Relaxed structures from a DFT study of O on Sb's site at the intrinsic stacking fault on (111) in GaSb (F-43m)

They can include metastable forms and reference structures, such as a clean host or a free molecule. Learned potentials proposed many of the starting structures, and made any amorphous part.

A guest at one site (Ga96OSb95, charge +1), relaxed in r2SCAN:
192
Lattice="13.009 -7.5107 0 0 15.0215 0 0 0 28.3559" pbc="T T T"
Ga 0.001 7.523 -0.001
Sb 10.842 -3.744 2.641
Sb 0 0.008 2.644
Sb 8.669 0.009 2.632
Sb 2.168 3.767 2.641
Sb 4.341 7.52 2.632
Sb 6.519 -3.754 2.652
Sb 4.328 0.007 2.653
Sb 6.491 3.756 2.653
Sb 10.841 3.766 2.654
Sb 0 7.546 2.663
Sb 8.681 7.518 2.653
Sb 2.168 11.277 2.654
Ga 2.16 -1.241 3.544
Ga 6.503 -1.244 3.519
Ga 10.841 -1.234 3.514
Ga 0.001 2.513 3.522
Ga 8.668 2.511 3.521
Ga 2.17 6.276 3.514
Ga 6.507 6.267 3.519
Ga 10.85 6.269 3.543
Ga 4.342 10.022 3.521
Ga 8.69 -5.004 3.551
Ga 4.32 2.507 3.552
Ga 0.001 10.055 3.578
Sb 8.7 -5 6.221
Sb 2.16 -1.23 6.214
Sb 6.501 -1.236 6.175
Sb 10.839 -1.223 6.168
Sb 0 2.528 6.186
Sb 4.31 2.511 6.221
Sb 8.666 2.518 6.178
Sb 2.171 6.288 6.168
Sb 6.508 6.276 6.175
Sb 10.849 6.28 6.214
Sb 4.343 10.029 6.178
Sb 0 10.09 6.258
Ga 0.001 5.042 7.036
Ga 10.883 -6.252 7.123
Ga 4.338 -2.49 7.06
Ga 8.674 -2.478 7.051
Ga 2.128 1.259 7.124
Ga 6.498 1.267 7.063
Ga 10.84 1.278 7.062
Ga 4.336 5.033 7.051
Ga 8.673 5.021 7.059
Ga 2.17 8.789 7.062
Ga 6.512 8.778 7.064
Ga 0.001 12.611 7.209
Sb 4.33 -2.489 9.712
Sb 8.66 -2.45 9.702
Sb 6.495 1.275 9.719
Sb 10.842 1.283 9.716
Sb 0 5.046 9.682
Sb 8.678 5.022 9.712
Sb 4.349 5.061 9.701
Sb 2.167 8.793 9.716
Sb 6.515 8.787 9.719
Sb 10.859 -6.217 9.816
Sb 2.151 1.295 9.817
Sb 0 12.72 9.936
Ga 6.509 -3.728 10.588
Ga 10.83 -3.68 10.575
Ga 4.338 0.008 10.606
Ga 8.667 0.041 10.609
Ga 2.179 3.832 10.575
Ga 6.5 3.782 10.587
Ga 10.867 3.789 10.583
Ga 0.001 7.538 10.586
Ga 8.673 7.519 10.605
Ga 4.344 7.552 10.608
Ga 2.142 11.299 10.584
Ga 0.001 0.266 11.087
O -0.001 0.653 13.06
Sb 10.888 -3.731 13.23
Sb 2.121 3.779 13.231
Sb 4.135 0 13.257
Sb 8.601 -0.036 13.276
Sb 6.508 3.745 13.255
Sb 10.765 3.711 13.254
Sb 0 7.545 13.256
Sb 4.408 7.474 13.276
Sb 8.875 7.51 13.256
Sb 2.244 11.221 13.255
Sb 6.501 11.256 13.256
Ga 11.273 -6.292 13.909
Ga 1.735 1.219 13.908
Ga 8.671 -2.555 14.173
Ga 4.353 -2.487 14.193
Ga 6.388 1.24 14.161
Ga 10.795 1.198 14.186
Ga 4.337 4.955 14.173
Ga 8.655 5.024 14.193
Ga 0 5.063 14.151
Ga 2.213 8.708 14.186
Ga 6.62 8.75 14.16
Ga 0 11.995 14.341
Sb 2.073 1.194 16.658
Sb 10.938 8.705 16.659
Sb 8.685 -2.553 16.831
Sb 6.483 1.219 16.822
Sb 10.826 1.213 16.846
Sb 0.001 5.007 16.81
Sb 4.326 4.958 16.832
Sb 8.663 4.978 16.846
Sb 2.185 8.724 16.846
Sb 6.528 8.73 16.821
Sb 4.348 12.489 16.845
Sb 0.001 12.47 16.916
Ga 10.873 -3.823 17.659
Ga 4.279 -0.006 17.651
Ga 8.654 -0.046 17.72
Ga 2.139 3.688 17.658
Ga 6.494 3.718 17.727
Ga 10.809 3.706 17.749
Ga 0.001 7.493 17.733
Ga 4.358 7.465 17.72
Ga 8.733 7.505 17.651
Ga 2.203 11.217 17.749
Ga 6.518 11.229 17.727
Ga 0.002 -0.002 17.759
Sb 10.848 -3.8 20.328
Sb 4.307 -0.007 20.324
Sb 2.161 3.71 20.327
Sb 8.702 7.504 20.324
Sb 8.663 -0.03 20.37
Sb 6.504 3.728 20.375
Sb 10.834 3.724 20.395
Sb 0 7.487 20.378
Sb 4.346 7.48 20.37
Sb 2.175 11.235 20.395
Sb 6.506 11.239 20.375
Sb 0 14.984 20.399
Ga 6.478 -1.267 21.232
Ga 10.839 -1.293 21.234
Ga 4.326 2.483 21.248
Ga 2.171 6.217 21.234
Ga 6.532 6.243 21.232
Ga 8.684 9.993 21.248
Ga 0.001 2.482 21.255
Ga 8.664 2.471 21.269
Ga 10.831 6.233 21.266
Ga 0.001 9.987 21.27
Ga 4.346 9.982 21.269
Ga 2.179 13.744 21.267
Sb 6.491 -1.263 23.896
Sb 10.84 -1.273 23.897
Sb 0 2.492 23.913
Sb 4.332 2.49 23.904
Sb 8.668 2.485 23.922
Sb 2.169 6.237 23.897
Sb 6.518 6.248 23.896
Sb 10.837 6.244 23.921
Sb 0 9.998 23.921
Sb 4.341 9.996 23.922
Sb 8.678 10.001 23.904
Sb 2.172 13.755 23.921
Ga 8.666 -2.513 24.782
Ga 2.168 1.241 24.799
Ga 6.495 1.236 24.797
Ga 10.84 1.231 24.795
Ga 0 4.998 24.801
Ga 4.344 4.997 24.782
Ga 8.671 4.991 24.809
Ga 2.17 8.742 24.795
Ga 6.515 8.747 24.797
Ga 10.842 8.752 24.799
Ga 0 12.506 24.801
Ga 4.338 12.502 24.809
Sb 8.671 -2.505 27.443
Sb 4.339 5.006 27.444
Sb 10.843 -6.26 27.456
Sb 6.497 1.246 27.455
Sb 10.84 1.248 27.455
Sb 2.167 1.25 27.456
Sb 0 5.014 27.463
Sb 8.669 5.001 27.468
Sb 2.17 8.759 27.455
Sb 6.512 8.757 27.455
Sb 0 12.515 27.458
Sb 4.34 12.512 27.468
Ga 6.514 -3.762 28.347
Ga 10.84 -3.754 28.336
Ga 0.001 -0.001 28.341
Ga 4.331 -0.002 28.348
Ga 8.669 -0.002 28.332
Ga 6.496 3.749 28.347
Ga 2.17 3.757 28.336
Ga 10.843 3.753 28.346
Ga 4.341 7.509 28.332
Ga 8.679 7.508 28.348
Ga 2.167 11.264 28.346

A guest at one site (Ga96OSb95, charge +1), relaxed in r2SCAN:
192
Lattice="13.009 -7.5107 0 0 15.0215 0 0 0 28.3559" pbc="T T T"
Ga 12.968 0.065 0.002
Ga 4.378 7.575 0.002
Ga 2.168 4.268 0.161
Sb 0.111 0.064 2.47
Sb 4.224 0.063 2.47
Sb 6.493 -3.716 2.63
Sb 10.834 -3.727 2.64
Sb 8.654 0.038 2.624
Sb 12.99 0.042 2.649
Sb 6.512 3.783 2.64
Sb 10.852 3.794 2.63
Sb 8.691 7.549 2.624
Sb 4.355 7.553 2.648
Sb 2.168 11.297 2.63
Sb 2.168 3.796 2.716
Ga 6.438 -1.183 3.422
Ga 10.907 6.328 3.423
Ga 8.664 -4.971 3.524
Ga 12.989 -5.004 3.508
Ga 2.168 -1.218 3.529
Ga 10.822 -1.222 3.523
Ga 4.357 2.507 3.507
Ga 8.682 2.539 3.524
Ga 2.169 6.345 3.542
Ga 6.523 6.288 3.523
Ga 0.005 10.057 3.533
Ga 4.332 10.058 3.533
Sb 6.467 -1.207 6.107
Sb 10.877 6.304 6.108
Sb 8.666 -4.982 6.174
Sb 2.168 -1.233 6.177
Sb 10.83 -1.228 6.174
Sb 0.002 2.516 6.164
Sb 4.334 2.516 6.164
Sb 8.679 2.528 6.174
Sb 13.007 2.529 6.184
Sb 2.168 6.288 6.191
Sb 6.515 6.283 6.174
Sb 4.337 10.04 6.184
Ga 8.64 -2.467 7.025
Ga 13.002 -2.487 7.049
Ga 4.344 5.023 7.049
Ga 8.705 5.044 7.025
Ga 10.84 -6.237 7.053
Ga 4.339 -2.476 7.06
Ga 2.168 1.268 7.061
Ga 6.506 1.273 7.053
Ga 10.841 1.273 7.068
Ga 13.007 5.035 7.06
Ga 2.168 8.795 7.073
Ga 6.504 8.784 7.068
Sb 10.839 -6.248 9.708
Sb 4.339 -2.488 9.714
Sb 8.657 -2.484 9.69
Sb 13.007 -2.493 9.706
Sb 2.168 1.264 9.714
Sb 6.506 1.262 9.708
Sb 10.839 1.264 9.721
Sb 4.337 5.018 9.706
Sb 8.687 5.027 9.69
Sb 13.006 5.023 9.714
Sb 2.168 8.776 9.724
Sb 6.505 8.775 9.721
Ga 6.505 -3.742 10.609
Ga 10.831 -3.74 10.583
Ga -0.001 0.014 10.605
Ga 4.338 0.014 10.605
Ga 8.671 0.008 10.606
Ga 2.168 3.766 10.599
Ga 6.515 3.77 10.583
Ga 10.841 3.769 10.609
Ga -0.001 7.519 10.606
Ga 4.338 7.519 10.606
Ga 8.675 7.519 10.606
Ga 2.168 11.284 10.602
Sb 13.007 -7.51 13.276
Sb 6.507 -3.753 13.282
Sb 10.837 -3.756 13.261
Sb 4.337 0.001 13.277
Sb 8.67 -0.006 13.28
Sb 2.168 3.755 13.272
Sb 6.507 3.755 13.262
Sb 10.837 3.758 13.282
Sb 0 7.507 13.278
Sb 4.335 7.507 13.279
Sb 8.674 7.505 13.28
Sb 2.168 11.27 13.275
Ga 10.839 -6.257 14.167
Ga 4.335 -2.503 14.172
Ga 8.679 -2.51 14.182
Ga 13.005 -2.512 14.167
Ga 10.838 1.249 14.164
Ga 2.167 1.251 14.165
Ga 6.503 1.253 14.168
Ga 4.337 4.999 14.167
Ga 8.663 5 14.182
Ga 13.008 5.008 14.172
Ga 2.167 8.765 14.169
Ga 6.504 8.76 14.164
Sb 2.169 1.239 16.839
Sb 6.506 1.237 16.843
Sb 10.841 1.239 16.835
Sb 0.003 4.988 16.842
Sb 4.335 4.988 16.843
Sb 10.841 8.748 16.843
Sb 2.169 8.759 16.843
Sb 6.506 8.75 16.835
Sb -0.001 12.51 16.846
Sb 4.339 12.51 16.846
Sb 8.693 -2.527 16.859
Sb 8.654 4.984 16.859
Ga 4.336 -0.007 17.733
Ga 8.677 -0.017 17.726
Ga 2.17 3.735 17.735
Ga 10.838 3.742 17.724
Ga 0.002 7.496 17.715
Ga 4.337 7.496 17.715
Ga 8.671 7.494 17.726
Ga 2.17 11.264 17.74
Ga 6.511 11.253 17.724
Ga 0.003 15.014 17.733
Ga 10.865 -3.784 17.767
Ga 6.483 3.727 17.768
Sb 10.883 -3.805 20.441
Sb 4.337 -0.021 20.396
Sb 8.676 -0.028 20.38
Sb 2.168 3.727 20.402
Sb 6.464 3.706 20.441
Sb 10.834 3.733 20.378
Sb 0 7.484 20.368
Sb 4.337 7.484 20.368
Sb 8.67 7.483 20.38
Sb 6.512 11.244 20.378
Sb 2.168 11.257 20.404
Sb 0 15 20.396
Ga 13.005 2.475 21.246
Ga 4.342 9.986 21.246
Ga 6.509 -1.277 21.266
Ga 10.846 -1.281 21.261
Ga 2.169 -1.249 21.287
Ga 8.668 2.476 21.262
Ga 2.169 6.239 21.253
Ga 6.501 6.23 21.26
Ga 10.838 6.234 21.266
Ga 8.679 9.987 21.261
Ga 0.059 2.447 21.367
Ga 4.279 2.447 21.367
Sb 6.497 -1.269 23.92
Sb 10.842 -1.295 23.917
Sb 12.999 2.449 23.899
Sb 8.676 2.474 23.915
Sb 2.168 6.238 23.909
Sb 6.504 6.216 23.917
Sb 10.848 6.241 23.92
Sb 4.348 9.959 23.899
Sb 8.671 9.985 23.915
Sb 2.168 13.716 23.966
Sb 0.094 2.406 24.082
Sb 4.244 2.406 24.082
Ga 8.662 -2.531 24.789
Ga 6.506 1.243 24.802
Ga 10.836 1.212 24.798
Ga 13.002 4.94 24.773
Ga 0.015 4.968 24.779
Ga 4.322 4.968 24.779
Ga 8.684 4.98 24.789
Ga 2.169 8.74 24.79
Ga 6.512 8.722 24.798
Ga 10.841 8.754 24.802
Ga 4.344 12.451 24.773
Ga 2.17 1.034 25.267
O 2.168 0.65 27.246
Sb 11.03 -6.269 27.439
Sb 8.675 -2.49 27.443
Sb 12.943 -2.449 27.437
Sb 6.316 1.243 27.439
Sb 10.777 1.292 27.448
Sb 8.67 5.021 27.443
Sb 4.403 5.06 27.436
Sb 2.168 8.749 27.446
Sb 6.569 8.802 27.448
Sb 0.046 12.519 27.415
Sb 4.29 12.519 27.415
Ga 0.437 0.06 28.092
Ga 3.9 0.061 28.091
Ga 6.499 -3.702 28.341
Ga 8.57 0.021 28.335
Ga 10.848 3.81 28.341
Ga 8.777 7.531 28.335
Ga 2.169 11.237 28.331
Ga 10.828 -3.776 28.351
Ga 6.518 3.734 28.352

A guest at one site (Ga96OSb95, charge +1), relaxed in r2SCAN:
192
Lattice="13.009 -7.5107 0 0 15.0215 0 0 0 28.3559" pbc="T T T"
Ga 6.517 -3.761 -0.001
Sb 0.01 -0.004 2.643
Sb 4.349 -0.006 2.64
Sb 8.685 -0.001 2.632
Sb 4.344 7.503 2.632
Sb 2.181 11.261 2.64
Sb 6.537 -3.773 2.662
Sb 10.853 -3.761 2.653
Sb 2.172 3.745 2.652
Sb 6.501 3.743 2.652
Sb 10.853 3.759 2.652
Sb 0.01 7.523 2.652
Sb 8.684 7.506 2.653
Ga 2.179 -1.256 3.521
Ga 6.523 -1.259 3.513
Ga 10.853 -1.251 3.52
Ga 0.007 2.491 3.543
Ga 8.683 2.502 3.518
Ga 2.177 6.254 3.518
Ga 6.511 6.251 3.52
Ga 10.857 6.262 3.543
Ga 4.354 10.005 3.513
Ga 8.71 -5.027 3.578
Ga 4.333 2.488 3.551
Ga 0.014 10.028 3.551
Sb 2.192 -1.263 6.185
Sb 6.533 -1.264 6.167
Sb 10.859 -1.253 6.177
Sb 0.017 2.486 6.213
Sb 4.332 2.477 6.221
Sb 8.691 2.499 6.174
Sb 2.182 6.248 6.174
Sb 6.516 6.246 6.177
Sb 10.865 6.256 6.213
Sb 0.022 10.035 6.221
Sb 4.363 9.998 6.167
Sb 8.741 -5.045 6.257
Ga 4.369 -2.52 7.035
Ga 8.699 -2.515 7.061
Ga 2.156 1.213 7.123
Ga 6.529 1.239 7.051
Ga 10.86 1.251 7.063
Ga 0.015 5.002 7.059
Ga 4.348 4.995 7.063
Ga 8.687 5 7.059
Ga 6.529 8.749 7.061
Ga 2.193 8.751 7.05
Ga 0.029 12.551 7.123
Ga 10.924 -6.304 7.208
Sb 4.371 -2.523 9.681
Sb 8.699 -2.52 9.715
Sb 6.559 1.235 9.701
Sb 10.868 1.248 9.718
Sb 0.011 4.994 9.712
Sb 4.353 4.987 9.718
Sb 8.689 5.005 9.711
Sb 2.21 8.724 9.701
Sb 6.533 8.748 9.715
Sb 2.198 1.215 9.816
Sb 0.046 12.512 9.816
Sb 11.017 -6.361 9.935
Ga 6.529 -3.768 10.585
Ga 10.857 -3.795 10.583
Ga 4.409 -0.028 10.575
Ga 8.713 -0.014 10.608
Ga 6.526 3.738 10.587
Ga 2.177 3.753 10.605
Ga 10.848 3.751 10.605
Ga 0.027 7.501 10.587
Ga 4.37 7.485 10.608
Ga 8.716 7.517 10.583
Ga 2.229 11.219 10.574
Ga 0.232 -0.133 11.086
O 0.565 -0.327 13.059
Sb 4.334 -0.053 13.23
Sb 2.214 11.294 13.23
Sb 6.534 -3.773 13.256
Sb 10.841 -3.667 13.254
Sb 12.999 0.002 13.255
Sb 8.677 0.08 13.275
Sb 2.068 3.58 13.256
Sb 6.498 3.763 13.255
Sb 10.942 3.931 13.256
Sb 4.27 7.466 13.275
Sb 8.597 7.467 13.254
Ga 1.923 0.893 13.907
Ga 0.189 12.908 13.907
Ga 4.385 -2.532 14.151
Ga 8.648 -2.438 14.186
Ga 6.46 1.278 14.172
Ga 10.888 1.358 14.159
Ga 4.268 4.912 14.16
Ga 0.023 5.013 14.192
Ga 8.679 4.984 14.193
Ga 6.436 8.749 14.185
Ga 2.123 8.787 14.173
Ga 10.389 -5.998 14.34
Sb 2.071 1.198 16.658
Sb 13.008 5.119 16.658
Sb 4.337 -2.504 16.81
Sb 8.647 -2.471 16.845
Sb 12.989 -2.48 16.845
Sb 6.457 1.267 16.831
Sb 10.824 1.287 16.821
Sb 4.297 5.004 16.821
Sb 8.643 5.013 16.845
Sb 2.132 8.797 16.831
Sb 6.463 8.768 16.845
Sb 10.8 -6.235 16.915
Ga 6.49 -3.746 17.733
Ga 10.816 -3.702 17.748
Ga 4.263 0.008 17.658
Ga 8.644 0.04 17.719
Ga 12.983 0.03 17.726
Ga 2.134 3.708 17.651
Ga 6.467 3.764 17.727
Ga 10.866 3.81 17.65
Ga 4.287 7.517 17.719
Ga 8.614 7.507 17.748
Ga 2.126 11.327 17.658
Ga -0.001 0.001 17.758
Sb 4.294 0.015 20.327
Sb 2.148 3.732 20.323
Sb 10.85 3.784 20.323
Sb 2.133 11.294 20.327
Sb 12.976 -7.493 20.398
Sb 6.484 -3.744 20.377
Sb 10.818 -3.735 20.395
Sb 8.652 0.023 20.37
Sb 12.986 0.013 20.374
Sb 6.481 3.767 20.375
Sb 4.305 7.517 20.37
Sb 8.642 7.519 20.395
Ga 6.47 -1.229 21.234
Ga 4.314 2.505 21.248
Ga 8.673 2.534 21.231
Ga 12.997 2.522 21.247
Ga 2.142 6.243 21.231
Ga 4.3 10.032 21.234
Ga 8.65 -4.994 21.269
Ga 12.992 -4.986 21.266
Ga 2.15 -1.241 21.255
Ga 10.818 -1.228 21.268
Ga 6.472 6.267 21.268
Ga 10.814 6.262 21.266
Sb 8.66 -5 23.921
Sb 12.999 -4.997 23.92
Sb 2.159 -1.247 23.912
Sb 6.487 -1.241 23.896
Sb 10.828 -1.239 23.922
Sb 4.323 2.506 23.904
Sb 8.671 2.52 23.895
Sb 13 2.514 23.904
Sb 2.153 6.252 23.895
Sb 6.487 6.264 23.922
Sb 10.827 6.263 23.92
Sb 4.318 10.023 23.896
Ga 10.831 -6.253 24.801
Ga 4.329 -2.499 24.8
Ga 8.657 -2.493 24.795
Ga 12.997 -2.495 24.808
Ga 2.16 1.256 24.799
Ga 6.501 1.262 24.782
Ga 10.834 1.267 24.797
Ga 4.319 5.006 24.797
Ga 8.659 5.013 24.808
Ga 13.001 5.013 24.799
Ga 2.157 8.761 24.782
Ga 6.487 8.771 24.795
Sb 6.506 1.254 27.443
Sb 2.167 8.761 27.443
Sb 10.84 -6.258 27.458
Sb 4.344 -2.507 27.462
Sb 8.672 -2.501 27.454
Sb 13.007 -2.498 27.468
Sb 2.168 1.251 27.455
Sb 10.842 1.261 27.455
Sb 4.33 5.003 27.455
Sb 8.667 5.007 27.468
Sb 6.502 8.763 27.454
Sb 0.001 12.52 27.455
Ga 10.84 -3.755 28.346
Ga 0.001 0.001 28.34
Ga 4.341 0.001 28.336
Ga 8.675 0.005 28.332
Ga 2.165 3.751 28.348
Ga 6.497 3.751 28.346
Ga 10.844 3.762 28.347
Ga 0.001 7.522 28.346
Ga 4.335 7.508 28.332
Ga 8.673 7.514 28.346
Ga 2.171 11.264 28.336

A guest at one site (Ga96OSb95, charge +1), relaxed in r2SCAN:
192
Lattice="13.009 -7.5107 0 0 15.0215 0 0 0 28.3559" pbc="T T T"
Ga 6.495 3.747 -0.002
Sb 8.667 -0.011 2.631
Sb 10.83 3.747 2.639
Sb 4.326 7.507 2.63
Sb 8.663 7.501 2.639
Sb 13.002 7.503 2.642
Sb 10.839 -3.769 2.651
Sb 4.327 -0.009 2.652
Sb 13.001 0.008 2.651
Sb 2.159 3.747 2.652
Sb 6.474 3.735 2.661
Sb 2.158 11.267 2.651
Sb 6.511 11.251 2.651
Ga 13.005 -5.023 3.542
Ga 6.501 -1.263 3.519
Ga 10.836 -1.26 3.517
Ga 8.659 2.491 3.512
Ga 12.998 2.514 3.549
Ga 6.489 6.248 3.512
Ga 2.159 6.257 3.519
Ga 10.833 6.251 3.52
Ga 4.329 10.009 3.517
Ga 8.679 9.995 3.55
Ga 2.155 13.77 3.542
Ga 4.302 2.48 3.577
Sb 12.995 -5.028 6.212
Sb 6.495 -1.268 6.176
Sb 10.829 -1.266 6.173
Sb 8.648 2.484 6.166
Sb 12.989 2.52 6.219
Sb 6.478 6.243 6.166
Sb 10.82 6.244 6.184
Sb 2.152 6.254 6.176
Sb 4.32 10.006 6.173
Sb 8.68 9.984 6.219
Sb 2.146 13.763 6.212
Sb 4.27 2.462 6.257
Ga 10.819 1.237 7.049
Ga 8.643 4.987 7.034
Ga 6.483 8.746 7.049
Ga 8.664 -2.52 7.062
Ga 12.998 -2.513 7.058
Ga 6.483 1.235 7.06
Ga 4.313 4.992 7.06
Ga 12.983 5.037 7.122
Ga 10.856 8.72 7.122
Ga 2.152 8.758 7.062
Ga 4.326 12.508 7.058
Ga 2.088 1.202 7.208
Sb 8.656 -2.527 9.717
Sb 12.998 -2.52 9.711
Sb 6.477 1.234 9.714
Sb 10.8 1.211 9.7
Sb 4.309 4.988 9.714
Sb 8.638 4.984 9.68
Sb 6.451 8.743 9.7
Sb 2.142 8.755 9.717
Sb 4.319 12.512 9.711
Sb 12.962 4.998 9.815
Sb 10.812 8.722 9.815
Sb 1.993 1.148 9.935
Ga 10.833 -3.762 10.603
Ga 4.295 0.003 10.583
Ga 8.642 -0.029 10.607
Ga 12.984 -0.013 10.586
Ga 2.152 3.713 10.582
Ga 6.481 3.739 10.583
Ga 10.781 3.705 10.574
Ga 4.298 7.494 10.607
Ga 8.602 7.479 10.573
Ga 6.484 11.246 10.586
Ga 2.161 11.258 10.603
Ga 12.78 7.375 11.086
O 12.443 7.181 13.058
Sb 10.796 3.781 13.229
Sb 8.676 7.454 13.229
Sb 10.943 -3.933 13.254
Sb 6.512 -3.751 13.254
Sb 4.412 -0.046 13.253
Sb 8.739 -0.047 13.274
Sb 6.475 3.735 13.254
Sb 2.169 3.839 13.253
Sb 0.01 7.51 13.254
Sb 4.332 7.587 13.274
Sb 2.068 11.438 13.254
Ga 12.821 5.395 13.907
Ga 11.085 8.401 13.906
Ga 8.624 4.976 14.15
Ga 8.741 -2.602 14.158
Ga 12.986 -2.501 14.191
Ga 6.573 1.237 14.185
Ga 10.885 1.273 14.171
Ga 4.36 5.069 14.185
Ga 6.548 8.785 14.171
Ga 2.12 8.866 14.158
Ga 4.33 12.492 14.191
Ga 2.615 1.507 14.338
Sb 10.94 -6.317 16.657
Sb 0.002 12.628 16.657
Sb 4.367 -2.501 16.843
Sb 8.713 -2.509 16.82
Sb 6.547 1.254 16.844
Sb 10.879 1.284 16.829
Sb 0.02 5.028 16.843
Sb 4.362 5.038 16.844
Sb 8.673 5.004 16.809
Sb 2.186 8.795 16.82
Sb 6.554 8.775 16.829
Sb 2.211 1.274 16.914
Ga 10.877 -3.806 17.649
Ga 2.145 11.318 17.649
Ga 6.544 -3.749 17.725
Ga 4.397 -0.007 17.747
Ga 8.724 0.004 17.718
Ga 2.195 3.807 17.747
Ga 6.521 3.762 17.731
Ga 10.886 3.814 17.657
Ga 0.028 7.537 17.725
Ga 4.368 7.549 17.718
Ga 8.748 7.516 17.657
Ga 0.005 0 17.757
Sb 10.861 -3.781 20.322
Sb 10.876 3.781 20.325
Sb 8.715 7.524 20.326
Sb 2.159 11.292 20.322
Sb 6.528 -3.746 20.373
Sb 0.032 0.015 20.397
Sb 4.367 0.006 20.393
Sb 8.704 0.003 20.369
Sb 2.191 3.774 20.393
Sb 6.525 3.764 20.376
Sb 0.023 7.522 20.373
Sb 4.357 7.531 20.369
Ga 8.696 -5.009 21.246
Ga 10.868 -1.271 21.23
Ga 8.71 2.519 21.232
Ga 6.539 6.279 21.232
Ga 0.013 10.031 21.246
Ga 4.336 10.043 21.23
Ga 2.196 -1.251 21.265
Ga 6.538 -1.246 21.267
Ga 0.017 2.523 21.265
Ga 4.36 2.514 21.268
Ga 2.192 6.281 21.267
Ga 10.86 6.267 21.253
Sb 8.687 -5.008 23.902
Sb 2.183 -1.251 23.919
Sb 10.857 -1.261 23.894
Sb 6.522 -1.25 23.921
Sb 0.011 2.511 23.919
Sb 4.35 2.508 23.92
Sb 8.692 2.51 23.895
Sb 2.182 6.269 23.921
Sb 6.522 6.267 23.895
Sb 10.851 6.261 23.911
Sb 0.009 10.022 23.902
Sb 4.339 10.028 23.894
Ga 10.851 -6.257 24.797
Ga 4.351 -2.5 24.807
Ga 8.691 -2.507 24.796
Ga 10.853 1.248 24.78
Ga 2.179 1.255 24.799
Ga 6.523 1.258 24.794
Ga 0.013 5.014 24.807
Ga 4.354 5.016 24.794
Ga 8.681 5.009 24.799
Ga 2.177 8.776 24.795
Ga 6.51 8.771 24.78
Ga 0.009 12.521 24.798
Sb 10.843 1.247 27.441
Sb 6.505 8.762 27.441
Sb 4.343 -2.507 27.466
Sb 8.681 -2.511 27.453
Sb 2.17 1.25 27.456
Sb 6.508 1.249 27.453
Sb 0.004 5.01 27.467
Sb 4.339 5.007 27.453
Sb 8.666 5 27.461
Sb 2.169 8.769 27.453
Sb 10.843 8.759 27.454
Sb 0 12.517 27.454
Ga 10.846 -3.763 28.346
Ga 0.002 -0.002 28.339
Ga 4.338 0 28.345
Ga 8.677 -0.006 28.33
Ga 2.172 3.752 28.345
Ga 10.841 3.75 28.334
Ga 0.001 7.519 28.345
Ga 4.336 7.512 28.33
Ga 8.671 7.509 28.334
Ga 2.167 11.27 28.346
Ga 6.515 11.259 28.345
